Relaxed structures from a DFT study of Al on Zr's site in HfZrO4 (Pc); polar orthorhombic phase, Hf and Zr in alternate (001) planes

They can include metastable forms, forms that only their symmetry keeps from distorting, and reference structures, such as a clean host or a free molecule. Many lattices were held, and may come from another functional. Learned potentials proposed many of the starting structures, and made any amorphous part.

A supercell with the defect (1 Al, 24 Hf, 96 O and 23 Zr atoms, net moment 1 μB), relaxed in HSE06:
144
Lattice="-5.2731 -10.1022 5.0861 -5.25 5.0511 -10.1482 5.2808 -5.0511 -10.1641" pbc="T T T"
Al -0.383 -1.134 -17.52
O -1.402 -4.879 -16.471
O -1.43 0.126 -16.478
O -0.704 -2.19 -15.952
Hf -2.442 -6.246 -15.214
Hf 0.181 -3.854 -15.211
Hf -2.456 -1.193 -15.195
O -3.807 -5.221 -13.96
O -1.177 -4.873 -13.95
O -1.182 0.182 -13.956
O -3.808 -0.173 -13.941
O -4.535 -7.874 -13.436
O -1.895 -7.25 -13.445
O -4.543 -2.87 -13.424
O 0.713 -2.872 -13.41
O -1.915 -2.189 -13.417
Zr -2.78 -8.939 -12.695
Zr -5.406 -6.238 -12.681
Zr -0.133 -6.235 -12.678
Zr -2.77 -3.877 -12.673
Zr 2.492 -3.87 -12.674
Zr -0.152 -1.188 -12.682
Zr -2.77 1.197 -12.673
O -4.169 -10.328 -11.552
O -1.431 -9.947 -11.412
O -4.036 -5.238 -11.398
O 1.231 -5.233 -11.401
O -1.407 -4.883 -11.398
O 3.863 -4.872 -11.372
O -4.045 -0.18 -11.393
O -1.413 0.177 -11.396
O -3.356 -7.937 -10.861
O -5.994 -7.278 -10.894
O -0.718 -7.265 -10.877
O -3.344 -2.84 -10.873
O 1.91 -2.846 -10.883
O -5.982 -2.201 -10.871
O -0.723 -2.196 -10.861
O -3.369 2.207 -10.852
Hf -2.462 -11.293 -10.164
Hf -5.083 -8.968 -10.193
Hf -5.095 1.176 -10.188
Hf 0.201 -8.918 -10.133
Hf -2.443 -6.252 -10.141
Hf 2.895 -6.238 -10.085
Hf -5.068 -3.869 -10.141
Hf 0.199 -3.879 -10.149
Hf -2.445 -1.163 -10.122
O -3.828 -10.286 -8.938
O -1.178 -9.932 -8.891
O -3.804 -5.219 -8.88
O 1.491 -5.221 -8.877
O -6.432 -4.88 -8.886
O -1.171 -4.88 -8.881
O -3.809 -0.033 -8.865
O -6.414 0.209 -8.861
O -1.162 0.174 -8.875
O 4.196 -4.961 -8.804
O -1.928 -12.284 -8.359
O -4.549 -7.925 -8.368
O 0.742 -7.9 -8.35
O 0.713 -2.88 -8.351
O -4.534 -2.831 -8.368
O -7.173 -2.172 -8.352
O -7.189 -7.224 -8.337
O -1.909 -7.238 -8.349
O 3.438 -7.237 -8.263
O -1.93 -2.164 -8.339
O -4.675 2.503 -8.297
Zr -0.149 -11.301 -7.598
Zr -2.786 -8.924 -7.631
Zr 2.494 -8.916 -7.59
Zr -5.398 -6.251 -7.607
Zr -0.14 -6.232 -7.593
Zr -8.047 -3.86 -7.598
Zr -2.773 -3.865 -7.603
Zr 2.511 -3.87 -7.603
Zr -5.412 -1.184 -7.578
Zr -0.129 -1.201 -7.614
Zr -2.729 1.184 -7.53
O -4.044 -10.281 -6.355
O -9.311 -5.232 -6.364
O 1.214 -10.271 -6.335
O -1.413 -9.917 -6.338
O -4.037 -5.229 -6.327
O 1.21 -5.229 -6.318
O -6.662 -4.854 -6.332
O -1.413 -4.865 -6.325
O -4.052 -0.166 -6.321
O -1.405 0.167 -6.323
O -0.722 -12.31 -5.808
O -3.349 -7.904 -5.809
O 1.906 -7.907 -5.791
O -5.98 -7.263 -5.808
O -0.715 -7.247 -5.796
O 1.914 -2.852 -5.807
O -8.63 -2.824 -5.844
O -3.353 -2.844 -5.804
O -5.979 -2.203 -5.795
O -0.717 -2.197 -5.796
O -3.346 2.166 -5.757
Hf -2.436 -11.286 -5.082
Hf -5.077 -8.93 -5.076
Hf 0.178 -8.93 -5.072
Hf -7.706 -6.204 -5.084
Hf -2.448 -6.23 -5.067
Hf -5.071 -3.879 -5.055
Hf 0.183 -3.87 -5.064
Hf -2.456 -1.185 -5.054
Hf 0.198 -14.012 -5.027
O -8.917 -5.054 -3.944
O -3.816 -10.283 -3.821
O -1.194 -9.93 -3.811
O -3.787 -5.218 -3.797
O -6.376 -4.92 -3.8
O -1.178 -4.878 -3.8
O -3.823 -0.179 -3.795
O -1.19 0.185 -3.798
O -1.924 -12.303 -3.297
O -4.577 -7.917 -3.285
O -7.29 -7.236 -3.268
O -1.927 -7.24 -3.275
O -4.542 -2.864 -3.259
O 0.712 -2.862 -3.273
O -1.924 -2.186 -3.289
Zr -2.788 -8.924 -2.536
Zr -0.153 -6.25 -2.533
Zr -5.407 -6.238 -2.51
Zr -2.78 -3.85 -2.513
Zr -0.152 -1.176 -2.538
O -4.047 -10.276 -1.263
O -1.422 -9.919 -1.254
O -4.063 -5.221 -1.246
O -1.41 -4.872 -1.239
O -0.74 -2.223 -0.767
O -3.37 -7.884 -0.739
O -6.019 -7.283 -0.748
O -3.336 -2.851 -0.677
Hf -2.448 -11.281 0.009
Hf -5.08 -8.926 0.014
Hf -2.455 -6.234 0.02
O -3.827 -10.271 1.251
O -3.813 -5.22 1.277
O -4.559 -7.905 1.771
